Relaxed structures from a DFT study of these cases:
- a 2-atom Co cluster on bare TiN(100)
- a single Co adatom on bare TiN(100)
- a 3-atom Co cluster on bare TiN(100)
- a 4-atom Co cluster on bare TiN(100)
- a 5-atom Co cluster on bare TiN(100)
- a 6-atom Co cluster on bare TiN(100)

They can include metastable forms and reference structures, such as a clean host or a free molecule. Learned potentials proposed many of the starting structures, and made any amorphous part.

A slab (Co3N52Ti52, net moment 3.7 μB), relaxed in r2SCAN+rVV10 with the first 52 atoms held:
107
Lattice="10.77 0 0 0 10.77 0 0 0 24.9" pbc="T T F"
N 0 0 2
Ti 2.071 0.414 2
N 4.142 0.828 2
Ti 6.214 1.243 2
N 8.285 1.657 2
Ti 10.356 2.071 2
N 1.657 2.485 2
Ti 3.728 2.9 2
N 5.799 3.314 2
Ti 7.87 3.728 2
N 9.942 4.142 2
Ti 1.243 4.556 2
N 3.314 4.971 2
Ti 5.385 5.385 2
N 7.456 5.799 2
Ti 9.527 6.214 2
N 0.828 6.628 2
Ti 2.9 7.042 2
N 4.971 7.456 2
Ti 7.042 7.87 2
N 9.113 8.285 2
Ti 0.414 8.699 2
N 2.485 9.113 2
Ti 4.556 9.527 2
N 6.628 9.942 2
Ti 8.699 10.356 2
Ti 0 0 4.112
N 2.071 0.414 4.112
Ti 4.142 0.828 4.112
N 6.214 1.243 4.112
Ti 8.285 1.657 4.112
N 10.356 2.071 4.112
Ti 1.657 2.485 4.112
N 3.728 2.9 4.112
Ti 5.799 3.314 4.112
N 7.87 3.728 4.112
Ti 9.942 4.142 4.112
N 1.243 4.556 4.112
Ti 3.314 4.971 4.112
N 5.385 5.385 4.112
Ti 7.456 5.799 4.112
N 9.527 6.214 4.112
Ti 0.828 6.628 4.112
N 2.9 7.042 4.112
Ti 4.971 7.456 4.112
N 7.042 7.87 4.112
Ti 9.113 8.285 4.112
N 0.414 8.699 4.112
Ti 2.485 9.113 4.112
N 4.556 9.527 4.112
Ti 6.628 9.942 4.112
N 8.699 10.356 4.112
Ti 6.213 1.246 6.214
N 8.283 1.659 6.235
Ti 10.361 2.067 6.218
Ti 3.727 2.891 6.222
N 5.798 3.313 6.236
Ti 7.867 3.734 6.219
N 9.94 4.144 6.239
Ti 1.243 4.555 6.211
N 3.316 4.969 6.239
Ti 5.391 5.379 6.219
N 7.458 5.8 6.235
Ti 9.529 6.222 6.222
Ti 2.894 7.045 6.22
N 4.973 7.453 6.235
Ti 7.045 7.867 6.214
Ti 4.547 9.532 6.215
N 6.628 9.941 6.237
Ti 8.707 10.35 6.216
N 10.764 0.005 6.267
Ti 2.064 0.402 6.284
N 4.142 0.828 6.259
N 1.657 2.485 6.258
N 0.828 6.627 6.259
N 9.114 8.285 6.258
Ti 0.424 8.709 6.284
N 2.491 9.109 6.263
Ti 8.258 1.672 8.228
Ti 5.8 3.322 8.234
Ti 9.929 4.14 8.232
Ti 3.329 4.971 8.233
Ti 7.459 5.79 8.233
Ti 5 7.439 8.228
Ti 6.628 9.94 8.229
N 2.105 0.453 8.309
Ti 4.188 0.842 8.279
Ti 1.655 2.537 8.28
Ti 0.83 6.577 8.28
Ti 9.067 8.271 8.28
N 0.392 8.652 8.309
Ti 2.574 9.052 8.335
Ti 10.682 0.061 8.353
N 6.214 1.246 8.393
N 10.33 2.091 8.355
N 3.739 2.909 8.38
N 7.867 3.733 8.387
N 1.243 4.557 8.402
N 5.389 5.379 8.386
N 9.519 6.202 8.38
N 2.927 7.025 8.366
N 7.041 7.866 8.395
N 4.58 9.51 8.364
N 8.672 10.371 8.353
Co 1.861 0.152 10.074
Co 0.57 9.005 10.071
Co 0.153 10.671 11.514

A slab (Co3N52Ti52, net moment 3.8 μB), relaxed in RPBE with the first 52 atoms held:
107
Lattice="10.77 0 0 0 10.77 0 0 0 24.9" pbc="T T F"
N 0 0 2
Ti 2.071 0.414 2
N 4.142 0.828 2
Ti 6.214 1.243 2
N 8.285 1.657 2
Ti 10.356 2.071 2
N 1.657 2.485 2
Ti 3.728 2.9 2
N 5.799 3.314 2
Ti 7.87 3.728 2
N 9.942 4.142 2
Ti 1.243 4.556 2
N 3.314 4.971 2
Ti 5.385 5.385 2
N 7.456 5.799 2
Ti 9.527 6.214 2
N 0.828 6.628 2
Ti 2.9 7.042 2
N 4.971 7.456 2
Ti 7.042 7.87 2
N 9.113 8.285 2
Ti 0.414 8.699 2
N 2.485 9.113 2
Ti 4.556 9.527 2
N 6.628 9.942 2
Ti 8.699 10.356 2
Ti 0 0 4.112
N 2.071 0.414 4.112
Ti 4.142 0.828 4.112
N 6.214 1.243 4.112
Ti 8.285 1.657 4.112
N 10.356 2.071 4.112
Ti 1.657 2.485 4.112
N 3.728 2.9 4.112
Ti 5.799 3.314 4.112
N 7.87 3.728 4.112
Ti 9.942 4.142 4.112
N 1.243 4.556 4.112
Ti 3.314 4.971 4.112
N 5.385 5.385 4.112
Ti 7.456 5.799 4.112
N 9.527 6.214 4.112
Ti 0.828 6.628 4.112
N 2.9 7.042 4.112
Ti 4.971 7.456 4.112
N 7.042 7.87 4.112
Ti 9.113 8.285 4.112
N 0.414 8.699 4.112
Ti 2.485 9.113 4.112
N 4.556 9.527 4.112
Ti 6.628 9.942 4.112
N 8.699 10.356 4.112
N 0.001 0.001 6.273
Ti 2.079 0.412 6.254
N 4.14 0.831 6.312
Ti 6.206 1.235 6.314
N 8.285 1.66 6.283
Ti 10.357 2.077 6.262
N 1.656 2.486 6.272
Ti 3.731 2.892 6.26
N 5.799 3.314 6.294
Ti 7.87 3.728 6.267
N 9.94 4.143 6.272
Ti 1.238 4.558 6.26
N 3.312 4.968 6.274
Ti 5.388 5.391 6.261
N 7.456 5.8 6.295
Ti 9.524 6.209 6.267
N 0.828 6.626 6.273
Ti 2.9 7.047 6.256
N 4.968 7.452 6.313
Ti 7.033 7.873 6.315
N 9.114 8.283 6.284
Ti 0.414 8.695 6.257
N 2.483 9.113 6.291
Ti 4.566 9.529 6.329
N 6.634 9.942 6.305
Ti 8.694 10.357 6.252
Ti 0.004 0.008 8.293
Ti 8.334 1.686 8.316
Ti 1.636 2.496 8.297
Ti 5.794 3.347 8.331
Ti 9.949 4.149 8.301
Ti 3.294 4.953 8.296
Ti 7.476 5.767 8.335
Ti 0.831 6.615 8.297
Ti 9.171 8.278 8.316
Ti 2.429 9.103 8.335
Ti 4.068 0.877 8.414
N 6.25 1.28 8.439
Ti 4.917 7.382 8.414
N 7.091 7.848 8.438
N 4.498 9.515 8.368
Ti 6.722 9.96 8.428
N 8.735 10.364 8.435
N 2.057 0.426 8.463
N 10.366 2.076 8.483
N 3.707 2.913 8.462
N 7.882 3.733 8.483
N 1.237 4.557 8.473
N 5.372 5.369 8.469
N 9.539 6.205 8.473
N 2.886 7.025 8.466
N 0.415 8.697 8.49
Co 5.93 0.821 10.216
Co 6.618 8.148 10.214
Co 4.853 9.587 10.17

A slab (Co3N52Ti52, net moment 3.4 μB), relaxed in RPBE with the first 52 atoms held:
107
Lattice="10.77 0 0 0 10.77 0 0 0 24.9" pbc="T T F"
N 0 0 2
Ti 2.071 0.414 2
N 4.142 0.828 2
Ti 6.214 1.243 2
N 8.285 1.657 2
Ti 10.356 2.071 2
N 1.657 2.485 2
Ti 3.728 2.9 2
N 5.799 3.314 2
Ti 7.87 3.728 2
N 9.942 4.142 2
Ti 1.243 4.556 2
N 3.314 4.971 2
Ti 5.385 5.385 2
N 7.456 5.799 2
Ti 9.527 6.214 2
N 0.828 6.628 2
Ti 2.9 7.042 2
N 4.971 7.456 2
Ti 7.042 7.87 2
N 9.113 8.285 2
Ti 0.414 8.699 2
N 2.485 9.113 2
Ti 4.556 9.527 2
N 6.628 9.942 2
Ti 8.699 10.356 2
Ti 0 0 4.112
N 2.071 0.414 4.112
Ti 4.142 0.828 4.112
N 6.214 1.243 4.112
Ti 8.285 1.657 4.112
N 10.356 2.071 4.112
Ti 1.657 2.485 4.112
N 3.728 2.9 4.112
Ti 5.799 3.314 4.112
N 7.87 3.728 4.112
Ti 9.942 4.142 4.112
N 1.243 4.556 4.112
Ti 3.314 4.971 4.112
N 5.385 5.385 4.112
Ti 7.456 5.799 4.112
N 9.527 6.214 4.112
Ti 0.828 6.628 4.112
N 2.9 7.042 4.112
Ti 4.971 7.456 4.112
N 7.042 7.87 4.112
Ti 9.113 8.285 4.112
N 0.414 8.699 4.112
Ti 2.485 9.113 4.112
N 4.556 9.527 4.112
Ti 6.628 9.942 4.112
N 8.699 10.356 4.112
N 10.765 0.003 6.313
Ti 2.063 0.405 6.334
N 4.142 0.829 6.298
Ti 6.212 1.247 6.258
N 8.282 1.659 6.273
Ti 10.36 2.067 6.263
N 1.657 2.485 6.301
Ti 3.727 2.893 6.273
N 5.798 3.314 6.273
Ti 7.867 3.734 6.264
N 9.94 4.143 6.277
Ti 1.242 4.555 6.254
N 3.315 4.969 6.277
Ti 5.39 5.38 6.265
N 7.457 5.8 6.273
Ti 9.527 6.221 6.272
N 0.828 6.626 6.297
Ti 2.896 7.042 6.263
N 4.973 7.454 6.273
Ti 7.043 7.866 6.26
N 9.114 8.285 6.302
Ti 0.42 8.709 6.333
N 2.49 9.109 6.309
Ti 4.552 9.532 6.259
N 6.629 9.942 6.276
Ti 8.707 10.35 6.262
Ti 4.19 0.844 8.344
Ti 8.258 1.673 8.293
Ti 5.798 3.322 8.301
Ti 9.928 4.142 8.299
Ti 3.328 4.971 8.301
Ti 7.458 5.792 8.301
Ti 0.83 6.575 8.344
Ti 4.997 7.441 8.296
Ti 6.627 9.941 8.296
Ti 10.692 0.054 8.444
N 2.105 0.442 8.38
N 10.329 2.09 8.445
Ti 1.658 2.535 8.354
Ti 9.068 8.268 8.355
N 0.401 8.657 8.38
Ti 2.566 9.057 8.397
N 8.673 10.372 8.444
N 6.217 1.247 8.485
N 3.739 2.91 8.472
N 7.867 3.733 8.476
N 1.243 4.554 8.493
N 5.388 5.38 8.476
N 9.519 6.202 8.472
N 2.921 7.027 8.462
N 7.041 7.867 8.486
N 4.576 9.514 8.461
Co 1.817 0.213 10.171
Co 0.501 9.01 10.171
Co 0.357 10.534 11.803

A slab (Co4N52Ti52, net moment 6.8 μB), relaxed in r2SCAN+rVV10 with the first 52 atoms held:
108
Lattice="10.77 0 0 0 10.77 0 0 0 24.9" pbc="T T F"
N 0 0 2
Ti 2.071 0.414 2
N 4.142 0.828 2
Ti 6.214 1.243 2
N 8.285 1.657 2
Ti 10.356 2.071 2
N 1.657 2.485 2
Ti 3.728 2.9 2
N 5.799 3.314 2
Ti 7.87 3.728 2
N 9.942 4.142 2
Ti 1.243 4.556 2
N 3.314 4.971 2
Ti 5.385 5.385 2
N 7.456 5.799 2
Ti 9.527 6.214 2
N 0.828 6.628 2
Ti 2.9 7.042 2
N 4.971 7.456 2
Ti 7.042 7.87 2
N 9.113 8.285 2
Ti 0.414 8.699 2
N 2.485 9.113 2
Ti 4.556 9.527 2
N 6.628 9.942 2
Ti 8.699 10.356 2
Ti 0 0 4.112
N 2.071 0.414 4.112
Ti 4.142 0.828 4.112
N 6.214 1.243 4.112
Ti 8.285 1.657 4.112
N 10.356 2.071 4.112
Ti 1.657 2.485 4.112
N 3.728 2.9 4.112
Ti 5.799 3.314 4.112
N 7.87 3.728 4.112
Ti 9.942 4.142 4.112
N 1.243 4.556 4.112
Ti 3.314 4.971 4.112
N 5.385 5.385 4.112
Ti 7.456 5.799 4.112
N 9.527 6.214 4.112
Ti 0.828 6.628 4.112
N 2.9 7.042 4.112
Ti 4.971 7.456 4.112
N 7.042 7.87 4.112
Ti 9.113 8.285 4.112
N 0.414 8.699 4.112
Ti 2.485 9.113 4.112
N 4.556 9.527 4.112
Ti 6.628 9.942 4.112
N 8.699 10.356 4.112
N 0 -0.001 6.234
Ti 2.067 0.405 6.208
Ti 10.345 2.073 6.212
N 1.653 2.484 6.236
Ti 3.729 2.897 6.206
Ti 1.24 4.561 6.205
Ti 9.527 6.207 6.216
N 0.829 6.628 6.236
Ti 2.904 7.047 6.215
Ti 7.041 7.862 6.212
N 9.116 8.286 6.236
Ti 0.423 8.698 6.212
N 2.489 9.113 6.236
Ti 4.556 9.53 6.214
Ti 8.699 10.364 6.215
N 4.142 0.826 6.25
Ti 6.224 1.248 6.26
N 8.286 1.656 6.261
N 5.791 3.313 6.251
Ti 7.862 3.726 6.278
N 9.943 4.142 6.255
N 3.312 4.973 6.251
Ti 5.393 5.387 6.262
N 7.46 5.801 6.262
N 4.973 7.457 6.257
N 6.63 9.94 6.255
Ti 1.656 2.478 8.224
Ti 0.827 6.64 8.228
Ti 9.13 8.301 8.225
Ti 2.484 9.106 8.231
Ti 0.018 10.76 8.226
Ti 4.099 0.809 8.262
N 6.184 1.212 8.309
Ti 8.353 1.619 8.324
N 3.686 2.89 8.328
Ti 5.692 3.295 8.32
N 7.922 3.738 8.298
Ti 9.994 4.15 8.269
Ti 3.263 4.972 8.263
N 5.347 5.404 8.309
Ti 7.51 5.861 8.324
Ti 4.965 7.49 8.274
Ti 6.643 9.909 8.27
N 2.066 0.408 8.379
N 10.372 2.06 8.369
N 1.244 4.56 8.387
N 9.545 6.229 8.37
N 2.892 7.052 8.373
N 7.06 7.886 8.369
N 0.423 8.698 8.374
N 4.549 9.522 8.38
N 8.725 10.346 8.361
Co 6.379 1.522 10.13
Co 7.501 3.655 10.067
Co 5.64 5.199 10.131
Co 5.838 3.326 11.498

A slab (Co4N52Ti52, net moment 4.6 μB), relaxed in r2SCAN+rVV10 with the first 52 atoms held:
108
Lattice="10.77 0 0 0 10.77 0 0 0 24.9" pbc="T T F"
N 0 0 2
Ti 2.071 0.414 2
N 4.142 0.828 2
Ti 6.214 1.243 2
N 8.285 1.657 2
Ti 10.356 2.071 2
N 1.657 2.485 2
Ti 3.728 2.9 2
N 5.799 3.314 2
Ti 7.87 3.728 2
N 9.942 4.142 2
Ti 1.243 4.556 2
N 3.314 4.971 2
Ti 5.385 5.385 2
N 7.456 5.799 2
Ti 9.527 6.214 2
N 0.828 6.628 2
Ti 2.9 7.042 2
N 4.971 7.456 2
Ti 7.042 7.87 2
N 9.113 8.285 2
Ti 0.414 8.699 2
N 2.485 9.113 2
Ti 4.556 9.527 2
N 6.628 9.942 2
Ti 8.699 10.356 2
Ti 0 0 4.112
N 2.071 0.414 4.112
Ti 4.142 0.828 4.112
N 6.214 1.243 4.112
Ti 8.285 1.657 4.112
N 10.356 2.071 4.112
Ti 1.657 2.485 4.112
N 3.728 2.9 4.112
Ti 5.799 3.314 4.112
N 7.87 3.728 4.112
Ti 9.942 4.142 4.112
N 1.243 4.556 4.112
Ti 3.314 4.971 4.112
N 5.385 5.385 4.112
Ti 7.456 5.799 4.112
N 9.527 6.214 4.112
Ti 0.828 6.628 4.112
N 2.9 7.042 4.112
Ti 4.971 7.456 4.112
N 7.042 7.87 4.112
Ti 9.113 8.285 4.112
N 0.414 8.699 4.112
Ti 2.485 9.113 4.112
N 4.556 9.527 4.112
Ti 6.628 9.942 4.112
N 8.699 10.356 4.112
N 10.769 0.004 6.248
Ti 2.072 0.409 6.214
N 4.144 0.83 6.235
Ti 6.213 1.243 6.217
N 8.283 1.656 6.235
Ti 10.355 2.077 6.214
N 1.658 2.481 6.248
Ti 3.727 2.902 6.216
N 5.801 3.313 6.235
Ti 7.872 3.729 6.216
Ti 5.38 5.384 6.214
N 7.452 5.798 6.248
N 0.828 6.628 6.215
N 4.975 7.457 6.248
Ti 7.047 7.872 6.214
Ti 4.555 9.526 6.216
N 6.626 9.943 6.235
Ti 8.7 10.354 6.216
N 9.939 4.139 6.267
Ti 1.244 4.555 6.255
N 3.317 4.968 6.267
Ti 9.526 6.212 6.255
Ti 2.901 7.043 6.255
N 9.11 8.287 6.267
Ti 0.413 8.701 6.255
N 2.488 9.116 6.267
Ti 4.16 0.844 8.233
Ti 8.267 1.642 8.234
Ti 5.815 3.296 8.233
Ti 6.612 9.959 8.233
Ti 10.754 0.044 8.251
Ti 1.673 2.442 8.252
Ti 9.893 4.069 8.321
N 1.252 4.508 8.335
Ti 3.388 4.922 8.321
Ti 7.413 5.783 8.251
N 9.479 6.204 8.338
Ti 0.828 6.628 8.255
N 2.948 7.052 8.338
Ti 5.014 7.472 8.251
Ti 9.039 8.333 8.321
N 0.405 8.747 8.336
Ti 2.534 9.187 8.321
N 2.081 0.422 8.389
N 6.213 1.243 8.386
N 10.346 2.064 8.389
N 3.742 2.889 8.384
N 7.859 3.714 8.384
N 5.393 5.375 8.389
N 7.035 7.88 8.389
N 4.568 9.541 8.384
N 8.685 10.367 8.384
Co 1.151 5.02 10.12
Co 10.001 6.306 10.124
Co 2.427 6.948 10.124
Co 0.506 8.234 10.122

A slab (Co4N52Ti52, net moment 5.6 μB), relaxed in r2SCAN+rVV10 with the first 52 atoms held:
108
Lattice="10.77 0 0 0 10.77 0 0 0 24.9" pbc="T T F"
N 0 0 2
Ti 2.071 0.414 2
N 4.142 0.828 2
Ti 6.214 1.243 2
N 8.285 1.657 2
Ti 10.356 2.071 2
N 1.657 2.485 2
Ti 3.728 2.9 2
N 5.799 3.314 2
Ti 7.87 3.728 2
N 9.942 4.142 2
Ti 1.243 4.556 2
N 3.314 4.971 2
Ti 5.385 5.385 2
N 7.456 5.799 2
Ti 9.527 6.214 2
N 0.828 6.628 2
Ti 2.9 7.042 2
N 4.971 7.456 2
Ti 7.042 7.87 2
N 9.113 8.285 2
Ti 0.414 8.699 2
N 2.485 9.113 2
Ti 4.556 9.527 2
N 6.628 9.942 2
Ti 8.699 10.356 2
Ti 0 0 4.112
N 2.071 0.414 4.112
Ti 4.142 0.828 4.112
N 6.214 1.243 4.112
Ti 8.285 1.657 4.112
N 10.356 2.071 4.112
Ti 1.657 2.485 4.112
N 3.728 2.9 4.112
Ti 5.799 3.314 4.112
N 7.87 3.728 4.112
Ti 9.942 4.142 4.112
N 1.243 4.556 4.112
Ti 3.314 4.971 4.112
N 5.385 5.385 4.112
Ti 7.456 5.799 4.112
N 9.527 6.214 4.112
Ti 0.828 6.628 4.112
N 2.9 7.042 4.112
Ti 4.971 7.456 4.112
N 7.042 7.87 4.112
Ti 9.113 8.285 4.112
N 0.414 8.699 4.112
Ti 2.485 9.113 4.112
N 4.556 9.527 4.112
Ti 6.628 9.942 4.112
N 8.699 10.356 4.112
Ti 2.074 0.415 6.217
Ti 6.21 1.251 6.218
N 8.285 1.657 6.235
Ti 10.354 2.065 6.217
N 1.656 2.482 6.25
Ti 7.858 3.73 6.216
N 9.938 4.141 6.237
Ti 1.242 4.554 6.205
Ti 9.528 6.217 6.207
N 0.828 6.631 6.248
Ti 7.037 7.863 6.219
N 9.113 8.286 6.236
Ti 0.42 8.703 6.219
Ti 4.554 9.519 6.216
N 6.63 9.944 6.238
Ti 8.704 10.356 6.218
N 0.002 10.769 6.236
N 4.144 0.828 6.26
Ti 3.74 2.905 6.269
N 5.802 3.313 6.265
N 3.304 4.969 6.262
Ti 5.375 5.384 6.281
N 7.46 5.8 6.257
Ti 2.911 7.044 6.271
N 4.974 7.459 6.266
N 2.487 9.114 6.262
Ti 8.305 1.646 8.232
Ti 9.938 4.134 8.229
Ti 9.109 8.3 8.232
Ti 6.646 9.959 8.232
Ti 10.764 10.76 8.235
Ti 4.155 0.798 8.279
Ti 1.602 2.452 8.263
N 3.699 2.869 8.333
Ti 5.875 3.283 8.343
N 1.201 4.547 8.337
Ti 3.193 4.948 8.344
N 5.45 5.399 8.278
Ti 7.515 5.81 8.277
Ti 0.762 6.638 8.261
N 2.862 7.059 8.334
Ti 5.034 7.515 8.343
Ti 2.474 9.143 8.284
N 2.061 0.405 8.388
N 6.238 1.233 8.367
N 10.347 2.065 8.393
N 7.888 3.718 8.372
N 9.526 6.216 8.399
N 7.06 7.889 8.374
N 0.403 8.708 8.379
N 4.574 9.544 8.374
N 8.704 10.356 8.385
Co 5.016 5.313 10.039
Co 3.955 3.227 10.135
Co 3.239 6.836 10.137
Co 3.431 4.998 11.556

A slab (Co4N52Ti52, net moment 6.1 μB), relaxed in r2SCAN+rVV10 with the first 52 atoms held:
108
Lattice="10.77 0 0 0 10.77 0 0 0 24.9" pbc="T T F"
N 0 0 2
Ti 2.071 0.414 2
N 4.142 0.828 2
Ti 6.214 1.243 2
N 8.285 1.657 2
Ti 10.356 2.071 2
N 1.657 2.485 2
Ti 3.728 2.9 2
N 5.799 3.314 2
Ti 7.87 3.728 2
N 9.942 4.142 2
Ti 1.243 4.556 2
N 3.314 4.971 2
Ti 5.385 5.385 2
N 7.456 5.799 2
Ti 9.527 6.214 2
N 0.828 6.628 2
Ti 2.9 7.042 2
N 4.971 7.456 2
Ti 7.042 7.87 2
N 9.113 8.285 2
Ti 0.414 8.699 2
N 2.485 9.113 2
Ti 4.556 9.527 2
N 6.628 9.942 2
Ti 8.699 10.356 2
Ti 0 0 4.112
N 2.071 0.414 4.112
Ti 4.142 0.828 4.112
N 6.214 1.243 4.112
Ti 8.285 1.657 4.112
N 10.356 2.071 4.112
Ti 1.657 2.485 4.112
N 3.728 2.9 4.112
Ti 5.799 3.314 4.112
N 7.87 3.728 4.112
Ti 9.942 4.142 4.112
N 1.243 4.556 4.112
Ti 3.314 4.971 4.112
N 5.385 5.385 4.112
Ti 7.456 5.799 4.112
N 9.527 6.214 4.112
Ti 0.828 6.628 4.112
N 2.9 7.042 4.112
Ti 4.971 7.456 4.112
N 7.042 7.87 4.112
Ti 9.113 8.285 4.112
N 0.414 8.699 4.112
Ti 2.485 9.113 4.112
N 4.556 9.527 4.112
Ti 6.628 9.942 4.112
N 8.699 10.356 4.112
N 0 -0.001 6.234
Ti 2.067 0.406 6.213
Ti 10.344 2.074 6.215
N 1.653 2.484 6.238
Ti 3.729 2.897 6.207
Ti 1.239 4.561 6.206
Ti 9.525 6.206 6.219
N 0.829 6.629 6.237
Ti 2.906 7.046 6.222
Ti 7.04 7.862 6.214
N 9.116 8.287 6.238
Ti 0.422 8.698 6.219
N 2.488 9.112 6.236
Ti 4.558 9.53 6.218
Ti 8.698 10.363 6.218
N 4.14 0.826 6.254
Ti 6.225 1.247 6.263
N 8.286 1.657 6.266
N 5.79 3.313 6.254
Ti 7.86 3.727 6.284
N 9.943 4.142 6.258
N 3.311 4.973 6.254
Ti 5.394 5.388 6.266
N 7.46 5.801 6.267
N 4.972 7.458 6.26
N 6.631 9.94 6.258
Ti 1.655 2.477 8.229
Ti 0.827 6.641 8.233
Ti 9.131 8.301 8.232
Ti 2.484 9.107 8.236
Ti 0.019 10.76 8.231
Ti 4.098 0.808 8.27
N 6.184 1.215 8.312
Ti 8.352 1.62 8.334
N 3.684 2.89 8.331
Ti 5.691 3.294 8.324
N 7.92 3.739 8.304
Ti 9.993 4.151 8.276
Ti 3.262 4.972 8.27
N 5.347 5.4 8.312
Ti 7.509 5.86 8.333
Ti 4.964 7.489 8.284
Ti 6.644 9.911 8.279
N 2.066 0.409 8.391
N 10.371 2.061 8.376
N 1.243 4.559 8.396
N 9.544 6.23 8.379
N 2.892 7.052 8.383
N 7.061 7.887 8.375
N 0.422 8.698 8.386
N 4.551 9.521 8.389
N 8.724 10.346 8.369
Co 6.372 1.515 10.133
Co 7.491 3.653 10.068
Co 5.629 5.204 10.134
Co 5.824 3.323 11.493

A slab (Co4N52Ti52, net moment 4.1 μB), relaxed in RPBE with the first 52 atoms held:
108
Lattice="10.77 0 0 0 10.77 0 0 0 24.9" pbc="T T F"
N 0 0 2
Ti 2.071 0.414 2
N 4.142 0.828 2
Ti 6.214 1.243 2
N 8.285 1.657 2
Ti 10.356 2.071 2
N 1.657 2.485 2
Ti 3.728 2.9 2
N 5.799 3.314 2
Ti 7.87 3.728 2
N 9.942 4.142 2
Ti 1.243 4.556 2
N 3.314 4.971 2
Ti 5.385 5.385 2
N 7.456 5.799 2
Ti 9.527 6.214 2
N 0.828 6.628 2
Ti 2.9 7.042 2
N 4.971 7.456 2
Ti 7.042 7.87 2
N 9.113 8.285 2
Ti 0.414 8.699 2
N 2.485 9.113 2
Ti 4.556 9.527 2
N 6.628 9.942 2
Ti 8.699 10.356 2
Ti 0 0 4.112
N 2.071 0.414 4.112
Ti 4.142 0.828 4.112
N 6.214 1.243 4.112
Ti 8.285 1.657 4.112
N 10.356 2.071 4.112
Ti 1.657 2.485 4.112
N 3.728 2.9 4.112
Ti 5.799 3.314 4.112
N 7.87 3.728 4.112
Ti 9.942 4.142 4.112
N 1.243 4.556 4.112
Ti 3.314 4.971 4.112
N 5.385 5.385 4.112
Ti 7.456 5.799 4.112
N 9.527 6.214 4.112
Ti 0.828 6.628 4.112
N 2.9 7.042 4.112
Ti 4.971 7.456 4.112
N 7.042 7.87 4.112
Ti 9.113 8.285 4.112
N 0.414 8.699 4.112
Ti 2.485 9.113 4.112
N 4.556 9.527 4.112
Ti 6.628 9.942 4.112
N 8.699 10.356 4.112
N -0.001 0.003 6.292
Ti 2.071 0.411 6.259
N 4.143 0.829 6.273
Ti 6.213 1.243 6.258
N 8.284 1.656 6.273
Ti 10.356 2.075 6.259
N 1.658 2.483 6.292
Ti 3.727 2.901 6.262
N 5.8 3.313 6.273
Ti 7.871 3.729 6.262
N 9.939 4.138 6.302
Ti 1.244 4.554 6.3
N 3.318 4.968 6.302
Ti 5.382 5.385 6.259
N 7.454 5.798 6.292
Ti 9.524 6.212 6.301
N 0.828 6.628 6.265
Ti 2.903 7.043 6.301
N 4.973 7.457 6.292
Ti 7.045 7.87 6.259
N 9.109 8.287 6.302
Ti 0.413 8.702 6.301
N 2.488 9.117 6.302
Ti 4.556 9.526 6.262
N 6.627 9.943 6.273
Ti 8.7 10.355 6.262
Ti 10.758 0.035 8.332
Ti 4.157 0.844 8.3
Ti 8.27 1.642 8.3
Ti 1.669 2.451 8.332
Ti 5.814 3.299 8.3
Ti 7.421 5.787 8.332
Ti 0.828 6.628 8.346
Ti 5.006 7.468 8.332
Ti 6.612 9.956 8.3
Ti 9.892 4.069 8.372
N 1.252 4.508 8.411
Ti 3.387 4.92 8.372
N 9.479 6.204 8.414
N 2.948 7.051 8.414
Ti 9.04 8.335 8.372
N 0.405 8.748 8.412
Ti 2.535 9.187 8.372
N 2.082 0.423 8.479
N 6.213 1.243 8.471
N 10.345 2.063 8.479
N 3.744 2.887 8.474
N 7.858 3.713 8.474
N 5.393 5.374 8.479
N 7.034 7.882 8.479
N 4.569 9.543 8.474
N 8.683 10.368 8.474
Co 1.152 5.019 10.196
Co 9.995 6.305 10.2
Co 2.432 6.95 10.2
Co 0.505 8.235 10.197
